Relaxed structures: Pca21 CoAsS(010) on P63/mmc WSe2(0001)

3 cells of CoAsS(010) on 10 of WSe2(0001), with [100] along [1-100]; the film is strained by +3.1% and −0.7% in the plane and −0.2% along its normal. The learned potential PET-MAD placed the film on the substrate, for up to three pairs of terminations. DFT then relaxed up to 6 Å on each side of the interface, with the rest of the substrate held and the rest of the film rigid, and the same atoms of each slab alone.

The interface (48 As, 48 Co, 48 S, 80 Se and 40 W atoms), relaxed in r2SCAN+rVV10:
264
Lattice="0 5.7146 0 -16.4966 0 0 0 0 60.48" pbc="T T F"
Se -14.841 0.946 6.899
Se -11.541 0.946 6.899
Se -8.242 0.946 6.899
Se -4.942 0.946 6.899
Se -1.643 0.946 6.899
Se -16.49 3.803 6.899
Se -13.191 3.803 6.899
Se -9.892 3.803 6.899
Se -6.592 3.803 6.899
Se -3.293 3.803 6.899
W -16.493 1.898 8.562
W -13.194 1.898 8.562
W -9.894 1.898 8.562
W -6.595 1.898 8.562
W -3.296 1.898 8.562
W -14.843 4.755 8.562
W -11.544 4.755 8.562
W -8.245 4.755 8.562
W -4.945 4.755 8.562
W -1.646 4.755 8.562
Se -14.843 0.945 10.223
Se -11.544 0.945 10.223
Se -8.245 0.945 10.223
Se -4.945 0.945 10.223
Se -1.646 0.945 10.223
Se -16.493 3.803 10.223
Se -13.193 3.803 10.223
Se -9.894 3.803 10.223
Se -6.595 3.803 10.223
Se -3.296 3.803 10.223
Se -13.197 1.905 13.539
Se -9.898 1.905 13.539
Se -6.599 1.905 13.539
Se -3.299 1.905 13.539
Se 0 1.905 13.539
Se -14.847 4.762 13.539
Se -11.548 4.762 13.539
Se -8.248 4.762 13.539
Se -4.949 4.762 13.539
Se -1.65 4.762 13.539
W -14.847 0.952 15.205
W -11.548 0.952 15.205
W -8.248 0.952 15.205
W -4.949 0.952 15.205
W -1.65 0.952 15.205
W -13.197 3.81 15.205
W -9.898 3.81 15.205
W -6.599 3.81 15.205
W -3.299 3.81 15.205
W 0 3.81 15.205
Se -13.197 1.905 16.871
Se -9.898 1.905 16.871
Se -6.599 1.905 16.871
Se -3.299 1.905 16.871
Se 0 1.905 16.871
Se -14.847 4.762 16.871
Se -11.548 4.762 16.871
Se -8.248 4.762 16.871
Se -4.949 4.762 16.871
Se -1.65 4.762 16.871
Se -14.847 0.952 20.08
Se -11.548 0.952 20.08
Se -8.248 0.952 20.08
Se -4.949 0.952 20.08
Se -1.65 0.952 20.08
Se -13.197 3.81 20.08
Se -9.898 3.81 20.08
Se -6.599 3.81 20.08
Se -3.299 3.81 20.08
Se 0 3.81 20.08
W -13.197 1.905 21.747
W -9.898 1.905 21.747
W -6.599 1.905 21.747
W -3.299 1.905 21.747
W 0 1.905 21.747
W -14.847 4.762 21.747
W -11.548 4.762 21.747
W -8.248 4.762 21.747
W -4.949 4.762 21.747
W -1.65 4.762 21.747
Se -14.847 0.952 23.413
Se -11.548 0.952 23.413
Se -8.248 0.952 23.413
Se -4.949 0.952 23.413
Se -1.65 0.952 23.413
Se -13.197 3.81 23.413
Se -9.898 3.81 23.413
Se -6.599 3.81 23.413
Se -3.299 3.81 23.413
Se 0 3.81 23.413
Se -9.901 1.907 26.645
Se -3.315 1.91 26.639
Se -11.565 4.769 26.636
Se -4.977 4.785 26.648
Se -1.649 4.779 26.638
Se -13.221 1.912 26.655
Se -6.615 1.923 26.672
Se -0.001 1.919 26.664
Se -14.862 4.783 26.665
Se -8.248 4.784 26.658
W -14.857 0.965 28.345
W -11.561 0.961 28.304
W -8.262 0.965 28.338
W -4.96 0.969 28.327
W -1.66 0.967 28.311
W -13.21 3.819 28.314
W -9.907 3.821 28.295
W -6.61 3.828 28.335
W -3.314 3.829 28.283
W -0.012 3.824 28.325
Se -13.19 1.921 29.99
Se -9.93 1.931 29.968
Se -6.607 1.924 30.011
Se -3.301 1.945 29.956
Se -0.024 1.923 30.001
Se -14.854 4.765 30.006
Se -11.549 4.763 29.953
Se -8.277 4.764 29.997
Se -4.938 4.772 29.983
Se -1.685 4.769 29.96
S -14.575 1.133 33.116
S -9.063 1.12 33.131
S -6.325 5.487 33.116
S -0.818 5.503 33.136
S -3.584 1.092 33.15
S -11.833 5.532 33.152
Co -11.047 1.794 33.76
Co -5.554 1.774 33.756
Co -0.05 1.787 33.753
Co -13.803 4.849 33.758
Co -8.299 4.836 33.753
Co -2.799 4.829 33.765
As -13.176 2.59 34.255
As -7.673 2.578 34.26
As -2.174 2.574 34.256
As -15.921 4.045 34.262
As -10.422 4.048 34.253
As -4.928 4.033 34.256
As -15.875 1.187 35.819
As -10.375 1.19 35.824
As -4.877 1.183 35.822
As -13.124 5.441 35.823
As -7.627 5.437 35.82
As -2.126 5.434 35.827
Co -13.775 1.927 36.491
Co -8.275 1.925 36.494
Co -2.777 1.922 36.493
Co -11.025 4.7 36.493
Co -5.527 4.696 36.492
Co -0.026 4.698 36.496
S -11.684 2.566 37.11
S -6.185 2.562 37.11
S -0.685 2.563 37.11
S -14.432 4.061 37.11
S -8.933 4.06 37.11
S -3.436 4.058 37.111
S -14.428 1.206 38.558
S -8.929 1.206 38.558
S -3.43 1.206 38.558
S -11.676 5.416 38.561
S -6.177 5.416 38.561
S -0.678 5.416 38.561
Co -11.023 1.857 39.169
Co -5.524 1.857 39.169
Co -0.025 1.857 39.169
Co -13.772 4.765 39.17
Co -8.273 4.765 39.17
Co -2.774 4.765 39.17
As -13.137 2.57 39.884
As -7.638 2.57 39.884
As -2.14 2.57 39.884
As -15.884 4.052 39.886
As -10.385 4.052 39.886
As -4.886 4.052 39.886
As -15.882 1.194 41.329
As -10.383 1.194 41.329
As -4.885 1.194 41.329
As -13.134 5.428 41.33
As -7.635 5.428 41.33
As -2.136 5.428 41.33
Co -13.773 1.908 42.043
Co -8.274 1.908 42.043
Co -2.775 1.908 42.043
Co -11.022 4.718 42.045
Co -5.523 4.718 42.045
Co -0.024 4.718 42.045
S -11.677 2.559 42.651
S -6.178 2.559 42.651
S -0.679 2.559 42.651
S -14.428 4.064 42.654
S -8.929 4.064 42.654
S -3.43 4.064 42.654
S -14.428 1.206 44.095
S -8.929 1.206 44.095
S -3.43 1.206 44.095
S -11.676 5.416 44.098
S -6.177 5.416 44.098
S -0.678 5.416 44.098
Co -11.023 1.857 44.705
Co -5.524 1.857 44.705
Co -0.025 1.857 44.705
Co -13.772 4.765 44.707
Co -8.273 4.765 44.707
Co -2.774 4.765 44.707
As -13.137 2.57 45.421
As -7.638 2.57 45.421
As -2.14 2.57 45.421
As -15.884 4.052 45.423
As -10.385 4.052 45.423
As -4.886 4.052 45.423
As -15.882 1.194 46.865
As -10.383 1.194 46.865
As -4.885 1.194 46.865
As -13.134 5.428 46.867
As -7.635 5.428 46.867
As -2.136 5.428 46.867
Co -13.773 1.908 47.58
Co -8.274 1.908 47.58
Co -2.775 1.908 47.58
Co -11.022 4.718 47.581
Co -5.523 4.718 47.581
Co -0.024 4.718 47.581
S -11.677 2.559 48.188
S -6.178 2.559 48.188
S -0.679 2.559 48.188
S -14.428 4.064 48.191
S -8.929 4.064 48.191
S -3.43 4.064 48.191
S -14.435 1.192 49.633
S -8.936 1.192 49.633
S -3.437 1.192 49.633
S -11.684 5.43 49.636
S -6.185 5.43 49.636
S -0.686 5.43 49.636
Co -11.013 1.836 50.225
Co -5.514 1.836 50.225
Co -0.015 1.836 50.225
Co -13.761 4.785 50.226
Co -8.262 4.785 50.226
Co -2.763 4.785 50.226
As -13.114 2.582 50.911
As -7.615 2.582 50.911
As -2.117 2.582 50.911
As -15.862 4.038 50.911
As -10.363 4.038 50.911
As -4.864 4.038 50.911
As -15.863 1.183 52.483
As -10.364 1.183 52.483
As -4.865 1.183 52.483
As -13.115 5.436 52.486
As -7.616 5.436 52.486
As -2.117 5.436 52.486
Co -13.737 1.994 52.985
Co -8.238 1.994 52.985
Co -2.739 1.994 52.985
Co -16.487 4.626 52.984
Co -10.988 4.626 52.984
Co -5.489 4.626 52.984
S -11.746 2.628 53.639
S -6.247 2.628 53.639
S -0.748 2.628 53.639
S -14.499 3.991 53.639
S -9 3.991 53.639
S -3.502 3.991 53.639

The strained slab of Pca21 CoAsS(010) alone (48 As, 48 Co and 48 S atoms), relaxed in r2SCAN+rVV10:
144
Lattice="0 5.7146 0 -16.4966 0 0 0 0 33.6" pbc="T T F"
S -14.587 1.143 6.517
S -9.088 1.143 6.517
S -3.589 1.143 6.517
S -11.837 5.49 6.517
S -6.338 5.49 6.517
S -0.839 5.49 6.517
Co -11.064 1.787 7.177
Co -5.565 1.787 7.177
Co -0.067 1.787 7.177
Co -13.813 4.846 7.177
Co -8.315 4.846 7.177
Co -2.816 4.846 7.177
As -13.194 2.579 7.686
As -7.695 2.579 7.686
As -2.196 2.579 7.686
As -15.943 4.055 7.686
As -10.445 4.055 7.686
As -4.946 4.054 7.686
As -15.9 1.192 9.243
As -10.402 1.192 9.243
As -4.903 1.192 9.243
As -13.151 5.441 9.243
As -7.652 5.441 9.243
As -2.153 5.441 9.243
Co -13.802 1.928 9.917
Co -8.303 1.928 9.917
Co -2.804 1.928 9.917
Co -11.052 4.706 9.918
Co -5.553 4.706 9.918
Co -0.054 4.706 9.918
S -11.71 2.569 10.534
S -6.211 2.569 10.534
S -0.713 2.569 10.534
S -14.459 4.065 10.535
S -8.96 4.065 10.535
S -3.462 4.065 10.535
S -14.459 1.212 11.983
S -8.96 1.212 11.983
S -3.461 1.212 11.983
S -11.707 5.422 11.986
S -6.208 5.422 11.986
S -0.71 5.422 11.986
Co -11.054 1.863 12.594
Co -5.555 1.863 12.594
Co -0.056 1.863 12.594
Co -13.803 4.771 12.595
Co -8.304 4.771 12.595
Co -2.805 4.771 12.595
As -13.168 2.576 13.309
As -7.67 2.576 13.309
As -2.171 2.576 13.309
As -15.915 4.057 13.311
As -10.416 4.057 13.311
As -4.918 4.057 13.311
As -15.913 1.199 14.754
As -10.414 1.199 14.754
As -4.915 1.199 14.754
As -13.165 5.434 14.755
As -7.666 5.434 14.755
As -2.167 5.434 14.755
Co -13.804 1.913 15.468
Co -8.305 1.913 15.468
Co -2.806 1.913 15.468
Co -11.053 4.723 15.47
Co -5.554 4.723 15.47
Co -0.055 4.723 15.47
S -11.708 2.565 16.076
S -6.209 2.565 16.076
S -0.711 2.565 16.076
S -14.459 4.069 16.079
S -8.96 4.069 16.079
S -3.461 4.069 16.079
S -14.459 1.212 17.52
S -8.96 1.212 17.52
S -3.461 1.212 17.52
S -11.707 5.422 17.523
S -6.208 5.422 17.523
S -0.71 5.422 17.523
Co -11.054 1.863 18.131
Co -5.555 1.863 18.131
Co -0.056 1.863 18.131
Co -13.803 4.771 18.132
Co -8.304 4.771 18.132
Co -2.805 4.771 18.132
As -13.168 2.576 18.846
As -7.67 2.576 18.846
As -2.171 2.576 18.846
As -15.915 4.057 18.848
As -10.416 4.057 18.848
As -4.918 4.057 18.848
As -15.913 1.199 20.291
As -10.414 1.199 20.291
As -4.915 1.199 20.291
As -13.165 5.434 20.292
As -7.666 5.434 20.292
As -2.167 5.434 20.292
Co -13.804 1.913 21.005
Co -8.305 1.913 21.005
Co -2.806 1.913 21.005
Co -11.053 4.723 21.007
Co -5.554 4.723 21.007
Co -0.055 4.723 21.007
S -11.708 2.565 21.613
S -6.209 2.565 21.613
S -0.711 2.565 21.613
S -14.459 4.069 21.616
S -8.96 4.069 21.616
S -3.461 4.069 21.616
S -14.466 1.197 23.058
S -8.967 1.197 23.058
S -3.468 1.197 23.058
S -11.715 5.436 23.061
S -6.216 5.436 23.061
S -0.717 5.436 23.061
Co -11.044 1.842 23.65
Co -5.545 1.842 23.65
Co -0.046 1.842 23.65
Co -13.792 4.79 23.651
Co -8.293 4.79 23.651
Co -2.794 4.79 23.651
As -13.145 2.588 24.336
As -7.646 2.588 24.336
As -2.148 2.588 24.336
As -15.893 4.043 24.336
As -10.394 4.043 24.336
As -4.895 4.043 24.336
As -15.894 1.188 25.908
As -10.395 1.188 25.908
As -4.896 1.188 25.908
As -13.146 5.442 25.911
As -7.647 5.442 25.911
As -2.148 5.442 25.911
Co -13.768 2 26.41
Co -8.269 2 26.41
Co -2.77 2 26.41
Co -11.019 4.632 26.409
Co -5.521 4.632 26.409
Co -0.022 4.632 26.409
S -11.777 2.634 27.064
S -6.278 2.634 27.064
S -0.779 2.634 27.064
S -14.53 3.997 27.064
S -9.031 3.997 27.064
S -3.533 3.997 27.064
